Relaxed structures from a DFT study of randomly placed Ta vacancies in Ta2N (P-3m1); 6.1 per 100 lattice sites, or 9% of the Ta sites

They can include metastable forms, forms that only their symmetry keeps from distorting, and reference structures, such as a clean host or a free molecule. Many lattices were held, and may come from another functional. Learned potentials proposed many of the starting structures, and made any amorphous part.

A periodic cell (66 N and 120 Ta atoms), relaxed in PBEsol with the lattice free:
186
Lattice="6.0925 -5.3006 9.6495 9.1543 10.598 -0.0117 -7.6053 7.9176 9.6251" pbc="T T T"
Ta 7.418 9.799 1.14
Ta -0.029 1.81 1.219
Ta 6.021 7.187 1.187
Ta 4.494 4.448 1.267
Ta 6.046 8.817 3.48
Ta 1.53 0.867 3.564
Ta 4.581 0.89 3.605
Ta 0.011 3.502 3.573
Ta 3.117 3.517 3.564
Ta 6.093 3.619 3.602
Ta 1.733 6.084 3.622
Ta 7.573 6.173 3.632
Ta 3.108 8.744 3.619
Ta 9.156 8.773 3.612
Ta 7.615 11.439 3.582
N 1.59 7.883 4.698
N 3.031 0 4.839
N 1.523 2.622 4.816
N -1.477 2.654 4.824
N 4.587 2.677 4.841
N 7.603 2.679 4.844
N 0.082 5.326 4.837
N 6.056 5.31 4.837
N 9.117 5.296 4.811
N 10.674 7.94 4.807
N 7.542 7.96 4.774
N 6.082 10.545 4.84
N 3.063 10.582 4.777
N 9.138 10.578 4.796
N 4.544 13.195 4.816
N 3.068 5.248 4.854
N 4.577 8.009 4.853
Ta 6.073 7.133 5.932
Ta 1.484 -0.955 6.046
Ta 4.507 4.413 5.96
Ta 0.237 7.154 6.015
Ta 4.518 9.727 6.029
Ta 7.627 9.664 6.023
Ta 3.019 12.309 5.979
Ta 6.119 12.345 6.018
Ta 4.605 14.976 6.037
Ta 4.578 -0.892 6.057
Ta 0.008 1.746 6.076
Ta 3.024 1.733 6.07
Ta 6.095 1.783 6.093
Ta -1.497 4.433 6.064
Ta 1.524 4.426 6.098
Ta 7.631 4.478 6.094
Ta 12.136 7.046 6.063
Ta -2.932 7.079 6.054
Ta 6.082 8.775 8.35
Ta 3.043 -1.807 8.427
Ta 6.151 -1.727 8.417
Ta 1.55 0.894 8.427
Ta 4.535 0.931 8.403
Ta -3.058 3.547 8.394
Ta 0.071 3.462 8.428
Ta 9.255 3.534 8.449
Ta 1.595 6.039 8.439
Ta -1.553 6.125 8.416
Ta 7.488 6.132 8.359
Ta 13.714 6.196 8.403
Ta -3.104 8.755 8.411
Ta 0.009 8.793 8.386
Ta 3.089 8.83 8.435
Ta 9.127 8.847 8.354
Ta -1.54 11.459 8.395
Ta 1.503 11.494 8.397
Ta 4.583 11.502 8.353
Ta 7.608 11.472 8.4
Ta -0.028 14.212 8.394
Ta 3.055 14.19 8.381
Ta 7.637 0.836 8.453
Ta 6.139 3.463 8.478
Ta 10.782 6.096 8.5
N 7.581 -2.698 9.627
N 4.606 -2.63 9.606
N 6.062 -0.008 9.629
N 9.182 0.022 9.607
N -1.51 2.639 9.625
N 7.664 2.648 9.638
N 10.619 2.599 9.63
N 0.047 5.259 9.62
N 6.109 5.254 9.623
N 9.152 5.295 9.601
N 12.229 5.365 9.574
N -1.5 7.926 9.62
N 1.522 7.889 9.625
N 7.619 7.914 9.626
N 10.652 7.909 9.602
N 4.566 7.969 9.611
N 9.17 10.53 9.621
N -3.043 10.606 9.636
N -0.038 10.58 9.65
N 3.043 10.598 9.583
N 6.083 10.569 9.604
N 1.522 13.242 9.591
N -1.542 13.253 9.643
N 4.578 13.255 9.607
N 3.03 15.884 9.627
N 3.071 -0.023 9.662
N 1.524 2.596 9.68
N 4.608 2.633 9.663
N -3.014 5.265 9.65
N 3.051 5.291 9.684
N 15.191 5.301 9.663
N -4.585 7.935 9.665
N -0.009 15.9 9.656
Ta 4.548 4.421 10.799
Ta -6.125 7.028 10.835
Ta -3.079 7.037 10.811
Ta 6.057 7.031 10.798
Ta 9.153 7.01 10.797
Ta 3.089 7.071 10.829
Ta 10.717 9.618 10.843
Ta 1.518 9.701 10.817
Ta 7.612 9.672 10.85
Ta -0.034 12.38 10.847
Ta 3.044 12.368 10.844
Ta 4.59 15.041 10.818
Ta 4.62 -0.925 10.881
Ta -0.022 1.678 10.906
Ta 6.128 1.683 10.885
Ta 3.067 1.772 10.865
Ta 9.134 1.754 10.908
Ta 1.56 4.339 10.878
Ta -1.468 4.37 10.897
Ta 7.686 4.418 10.875
Ta 0.034 7.026 10.858
Ta -1.536 9.68 10.859
Ta -4.635 9.751 10.862
Ta 4.567 9.752 10.875
Ta 6.101 12.362 10.858
Ta 1.52 14.979 10.89
Ta 10.698 6.165 13.15
Ta 3.065 -1.764 13.239
Ta 1.57 0.877 13.247
Ta 4.683 0.881 13.244
Ta 6.171 3.521 13.21
Ta -1.496 6.144 13.223
Ta 7.623 6.131 13.233
Ta -4.526 6.159 13.198
Ta 1.568 6.151 13.219
Ta 4.596 6.204 13.21
Ta 0.005 8.81 13.212
Ta 3.022 8.841 13.195
Ta 6.119 8.76 13.236
Ta 9.194 8.818 13.165
Ta 1.525 11.428 13.185
Ta 7.629 11.428 13.237
Ta 4.578 11.461 13.231
Ta 6.103 14.093 13.217
Ta 0.037 3.484 13.269
Ta 3.129 3.515 13.251
Ta 3.012 14.109 13.251
N 3.1 -0.02 14.448
N 6.117 5.275 14.351
N 4.569 7.941 14.423
N 7.646 7.911 14.423
N 9.149 10.537 14.449
N 4.571 13.223 14.447
N -1.514 2.601 14.484
N 1.597 2.63 14.48
N 4.676 2.651 14.51
N -3.061 5.255 14.469
N 0.047 5.276 14.465
N 3.12 5.262 14.482
N -1.502 7.93 14.466
N 1.555 7.923 14.457
N 6.113 10.549 14.451
N 3.059 10.59 14.465
Ta 0.039 1.726 15.685
Ta -1.506 4.418 15.669
Ta 1.585 4.382 15.716
Ta 4.782 4.501 15.664
Ta 3.117 7.033 15.676
Ta 0.042 7.052 15.683
Ta 4.603 9.621 15.655
Ta 7.613 9.633 15.708
Ta 1.543 9.695 15.711
Ta 6.133 12.345 15.698
Ta 2.984 12.382 15.66
Ta 0.014 3.426 18.029
Ta 3.105 8.844 17.983
Ta 1.486 6.164 18.09
Ta 7.608 11.455 18.057

A periodic cell (66 N and 120 Ta atoms), relaxed in PBEsol with the lattice free:
186
Lattice="10.6668 7.9643 0.0177 -4.5246 7.9233 9.5917 7.6399 -7.9703 9.6755" pbc="T T T"
Ta 3.097 1.768 1.224
Ta 4.651 4.411 1.204
Ta 9.132 6.996 1.242
Ta 4.588 6.157 3.516
Ta 3.053 -1.787 3.597
Ta 1.464 0.827 3.573
Ta 4.54 0.883 3.628
Ta 7.622 0.912 3.583
Ta 0.024 3.479 3.577
Ta 2.975 3.543 3.636
Ta 6.04 3.53 3.612
Ta 9.148 3.558 3.616
Ta 10.623 6.237 3.601
Ta 7.603 6.29 3.633
N 0.021 5.275 4.709
N 4.584 -2.667 4.842
N 3.02 0.01 4.834
N 9.124 0.012 4.842
N 1.505 2.614 4.805
N 7.603 2.657 4.839
N 10.646 2.68 4.839
N 3.011 5.323 4.811
N 6.082 5.336 4.825
N 4.569 7.928 4.754
N 10.661 7.957 4.842
N 6.102 0.048 4.855
N 4.525 2.699 4.867
N 9.118 5.331 4.862
N 12.178 5.339 4.852
N 7.558 7.947 4.879
N 9.151 10.661 4.856
Ta -0.03 1.788 5.986
Ta 4.439 4.508 6.042
Ta 9.151 7.138 6.042
Ta 3.048 7.161 5.952
Ta 7.6 9.77 6.004
Ta 6.106 -3.55 6.077
Ta 4.546 -0.886 6.067
Ta 7.61 -0.899 6.086
Ta 2.997 1.834 6.1
Ta 6.074 1.775 6.085
Ta 9.113 1.786 6.084
Ta 12.186 1.768 6.082
Ta 10.661 4.428 6.069
Ta 13.726 4.398 6.094
Ta -1.294 4.529 6.054
Ta 7.579 4.472 6.059
Ta 6.004 7.134 6.123
Ta 12.207 7.059 6.121
Ta 0.092 3.427 8.346
Ta 3.145 8.734 8.294
Ta 0.098 8.8 8.326
Ta 6.106 -1.785 8.437
Ta 9.161 -1.772 8.437
Ta 12.2 -1.767 8.394
Ta 3.051 -1.719 8.426
Ta 10.693 0.849 8.392
Ta 4.539 0.87 8.443
Ta 7.608 0.931 8.436
Ta -1.424 6.124 8.389
Ta 1.703 6.062 8.38
Ta 7.495 6.097 8.39
Ta 6.129 8.767 8.391
Ta 9.229 8.756 8.425
Ta 7.659 11.439 8.37
Ta 4.592 11.492 8.433
Ta 6.178 14.127 8.353
Ta 7.649 -4.437 8.457
Ta 13.73 0.898 8.48
Ta 16.788 0.872 8.46
Ta 3.095 3.419 8.461
Ta 9.126 3.519 8.471
Ta 15.232 3.539 8.459
Ta 12.157 3.552 8.495
Ta 10.672 6.153 8.472
N 9.152 0.002 9.646
N 1.59 2.626 9.641
N 0.083 5.244 9.61
N 3.136 5.246 9.606
N 9.114 5.287 9.624
N -1.425 7.94 9.595
N 1.633 7.894 9.564
N 7.646 7.899 9.62
N 0.099 10.549 9.55
N 3.091 10.527 9.568
N 6.141 10.597 9.608
N 9.212 10.576 9.594
N 4.657 13.24 9.597
N 7.693 13.228 9.61
N 6.141 15.859 9.612
N 6.104 -5.319 9.666
N 9.174 -5.332 9.68
N 4.554 -2.677 9.67
N 7.635 -2.67 9.672
N 10.717 -2.675 9.666
N 13.715 -2.637 9.665
N 3.064 -0.029 9.67
N 6.084 -0.003 9.662
N 12.22 -0.017 9.686
N 15.262 -0.042 9.674
N 4.582 2.615 9.673
N 7.638 2.628 9.657
N 10.653 2.642 9.666
N 13.731 2.684 9.721
N 6.149 5.29 9.729
N 12.172 5.3 9.669
N 10.675 7.889 9.665
N 4.625 7.988 9.654
Ta -1.46 4.366 10.825
Ta 4.623 4.399 10.812
Ta 7.623 4.391 10.827
Ta -2.975 7.037 10.828
Ta 0.096 7.043 10.829
Ta 3.138 7.021 10.793
Ta 1.626 9.715 10.806
Ta 7.657 9.684 10.846
Ta 10.729 9.667 10.806
Ta 4.566 9.792 10.848
Ta 6.124 12.346 10.84
Ta 7.656 -6.207 10.888
Ta 6.092 -3.55 10.917
Ta 9.186 -3.548 10.892
Ta 4.618 -0.894 10.932
Ta 7.637 -0.918 10.882
Ta 10.7 -0.928 10.898
Ta 13.769 -0.931 10.919
Ta 3.03 1.695 10.887
Ta 9.218 1.684 10.872
Ta 6.131 1.801 10.861
Ta 12.154 1.775 10.869
Ta 15.229 1.758 10.919
Ta 1.565 4.398 10.905
Ta 13.636 4.449 10.916
Ta 9.126 6.953 10.894
Ta 6.069 7.079 10.857
Ta 12.174 7.054 10.852
Ta 1.621 0.781 13.243
Ta 4.586 0.817 13.224
Ta 10.768 0.914 13.206
Ta 0.075 3.482 13.209
Ta 3.131 3.491 13.224
Ta 6.231 3.472 13.232
Ta 7.682 6.125 13.187
Ta 1.589 6.165 13.214
Ta 4.642 6.15 13.217
Ta 6.169 8.817 13.231
Ta 9.212 8.805 13.198
Ta 7.691 11.469 13.22
Ta 6.117 -1.763 13.261
Ta 9.139 -1.788 13.306
Ta 7.707 0.853 13.271
Ta 13.764 0.901 13.314
Ta 15.383 3.538 13.264
Ta 10.736 6.088 13.32
Ta 12.22 3.466 13.395
N 10.702 2.607 14.325
N 6.174 0 14.443
N 9.224 0.027 14.44
N 1.596 2.58 14.435
N 3.118 5.262 14.445
N 9.177 5.359 14.436
N 10.732 7.857 14.441
N 4.691 -2.721 14.517
N 3.117 -0.032 14.494
N 4.682 2.602 14.455
N 7.708 2.605 14.484
N 13.769 2.688 14.477
N 6.196 5.237 14.454
N 12.234 5.213 14.508
N 7.713 7.911 14.45
N 9.209 10.553 14.452
Ta 9.36 1.87 15.589
Ta 7.799 4.386 15.629
Ta 13.805 4.469 15.615
Ta 12.295 6.937 15.632
Ta 6.15 7.036 15.639
Ta 4.681 -0.902 15.653
Ta 6.19 1.675 15.716
Ta 3.124 1.752 15.716
Ta 4.668 4.38 15.679
Ta 9.234 7.028 15.719
Ta 10.742 9.657 15.684
Ta 4.667 0.817 18.043
Ta 6.185 3.49 18.035
Ta 9.286 3.514 18.046
Ta 10.743 6.108 18.07

A periodic cell (66 N and 120 Ta atoms), relaxed in PBEsol with the lattice free:
186
Lattice="-6.0929 5.2854 9.6322 -10.6988 -7.9427 -4.8305 3.0531 -10.569 9.6353" pbc="T T T"
Ta -10.711 -9.713 -1.26
Ta -12.218 -7.074 -1.261
Ta -9.174 -7.049 -1.212
Ta -7.595 -4.393 -1.227
N -9.18 -10.601 -0.009
N -10.716 -7.947 0.004
N -7.608 -7.928 0.001
N -12.249 -5.256 -0.005
N -9.17 -5.268 -0.003
N -6.121 -5.274 0.003
N -4.575 -2.614 0.01
Ta -7.627 -11.417 1.242
Ta -9.172 -8.819 1.228
Ta -6.091 -8.831 1.206
Ta -10.708 -6.17 1.227
Ta -7.683 -6.185 1.238
Ta -4.592 -6.141 1.183
Ta -6.084 -3.555 1.207
Ta -9.212 -3.461 1.227
Ta -3.1 -3.523 1.222
Ta -1.477 -0.852 1.217
Ta -4.569 -0.83 1.26
Ta -6.107 -12.361 3.545
Ta -4.58 -9.729 3.539
Ta -7.697 -15.019 3.588
Ta -9.203 -12.377 3.589
Ta -10.726 -9.672 3.623
Ta -7.654 -9.683 3.592
Ta -12.236 -7.09 3.632
Ta -9.15 -7.02 3.574
Ta -6.07 -7.031 3.601
Ta -3.075 -7.028 3.624
Ta -13.788 -4.412 3.582
Ta -10.7 -4.415 3.569
Ta -4.595 -4.4 3.633
Ta -1.498 -4.412 3.563
Ta -7.63 -4.344 3.56
Ta -9.072 -1.775 3.595
Ta -3.131 -1.779 3.588
Ta -4.623 0.908 3.614
N -9.133 -15.888 4.834
N -6.113 -15.871 4.797
N -4.58 -13.263 4.805
N -10.69 -13.206 4.846
N -7.646 -13.228 4.79
N -9.176 -10.56 4.817
N -6.116 -10.58 4.798
N -3.052 -10.595 4.816
N -4.589 -7.973 4.79
N -10.701 -7.931 4.804
N -7.631 -7.92 4.816
N -1.519 -7.94 4.791
N -12.227 -5.311 4.82
N -9.153 -5.284 4.805
N -6.126 -5.279 4.795
N -3.042 -5.28 4.799
N 0.006 -5.297 4.8
N -10.705 -2.653 4.812
N -7.646 -2.652 4.847
N -4.568 -2.664 4.83
N -13.698 -2.641 4.781
N -1.524 -2.643 4.805
N -9.134 0.005 4.804
N -6.097 0.029 4.847
N -3.062 -0.01 4.803
Ta -7.591 -16.833 6.047
Ta -9.182 -14.133 6.004
Ta -6.143 -14.119 6.034
Ta -7.645 -11.473 6.033
Ta -4.598 -11.46 6.035
Ta -1.532 -11.495 6.042
Ta -9.211 -8.804 6.045
Ta -3.078 -8.772 6.035
Ta -13.797 -6.192 6.019
Ta -10.731 -6.214 6.045
Ta -1.592 -6.176 6.022
Ta 1.538 -6.179 6.036
Ta -7.557 -6.133 6.026
Ta -12.295 -3.546 6.033
Ta -6.091 -3.526 5.999
Ta -13.738 -0.942 6.042
Ta -10.677 -0.921 6.028
Ta -7.604 -0.896 6.025
Ta -4.61 -0.904 6.017
Ta -6.069 1.842 6.035
Ta -10.727 -11.408 6.063
Ta -0.018 -8.866 6.064
Ta -6.103 -8.762 6.052
Ta -9.198 -3.577 6.07
Ta -3.05 -3.59 6.066
Ta 0.021 -3.55 6.065
Ta -1.531 -0.908 6.053
Ta -3.026 1.741 6.077
Ta -6.094 -7.056 8.341
Ta -10.763 -15.017 8.371
Ta -7.649 -15.006 8.37
Ta -3.03 -12.362 8.419
Ta -0.032 -12.367 8.401
Ta -12.201 -12.254 8.448
Ta -9.165 -12.318 8.437
Ta -6.15 -12.299 8.434
Ta -4.537 -9.677 8.362
Ta -1.506 -9.657 8.429
Ta 1.464 -9.626 8.375
Ta -15.222 -7.096 8.37
Ta -2.965 -7.075 8.407
Ta -12.23 -6.975 8.351
Ta -7.624 -4.459 8.379
Ta -1.48 -4.494 8.381
Ta -13.743 -4.386 8.385
Ta -10.617 -4.449 8.419
Ta -4.553 -4.378 8.396
Ta -6.092 -1.764 8.421
Ta -12.193 -1.717 8.388
Ta -9.156 -1.711 8.4
Ta -3.003 -1.748 8.444
Ta -7.674 0.887 8.411
Ta -4.618 0.86 8.354
Ta -6.092 3.554 8.443
Ta -10.678 -9.693 8.495
Ta -7.646 -9.653 8.455
N -9.17 -10.524 9.369
N -10.69 -13.224 9.59
N -7.681 -13.224 9.622
N -4.593 -13.212 9.632
N -3.066 -10.576 9.627
N -0.006 -10.581 9.647
N -12.194 -10.539 9.607
N -6.113 -10.541 9.619
N -10.825 -7.97 9.596
N -4.597 -7.955 9.641
N -7.495 -7.94 9.606
N -1.535 -7.925 9.643
N -12.207 -5.302 9.609
N -9.136 -5.32 9.627
N -6.098 -5.323 9.638
N -3.038 -5.277 9.633
N -7.635 -2.665 9.617
N -4.547 -2.67 9.64
N -1.526 -2.671 9.629
N -10.671 -2.645 9.599
N -9.134 0.001 9.65
N -3.057 0.004 9.647
N -7.642 2.646 9.637
N -4.573 2.631 9.617
N -13.748 -7.922 9.654
N -6.098 0.001 9.656
Ta -9.207 -14.061 10.832
Ta -12.279 -8.854 10.784
Ta 0.002 -8.751 10.83
Ta -10.639 -6.304 10.763
Ta -7.669 -6.27 10.79
Ta -4.574 -0.836 10.844
Ta -4.667 -11.454 10.857
Ta -6.102 -8.845 10.882
Ta -3.073 -8.847 10.909
Ta -4.574 -6.194 10.862
Ta -1.48 -6.193 10.86
Ta -2.988 -3.587 10.862
Ta -9.151 -3.504 10.876
Ta -6.088 -3.547 10.862
Ta -7.607 -0.891 10.894
Ta -6.088 1.824 10.853
Ta -12.213 -12.39 13.207
Ta -9.121 -12.325 13.185
Ta -10.676 -9.746 13.224
Ta -4.508 -9.707 13.239
Ta -9.136 -7.056 13.19
Ta -6.034 -7.069 13.21
Ta -7.612 -4.409 13.201
Ta -4.492 -4.398 13.226
Ta -6.021 -1.792 13.226
Ta -7.63 -9.707 13.255
N -7.598 -7.95 14.43
N -6.069 -5.293 14.427
N -9.18 -10.597 14.486
N -4.619 -7.966 14.473
N -1.504 -7.907 14.463
N -3.016 -5.222 14.47
N -4.568 -2.687 14.465
Ta -4.5 -6.163 15.634
Ta -1.519 -6.128 15.632
Ta -9.175 -8.827 15.673
Ta -6.099 -8.837 15.741
Ta -2.978 -3.416 15.666
N -3.056 -5.263 19.229
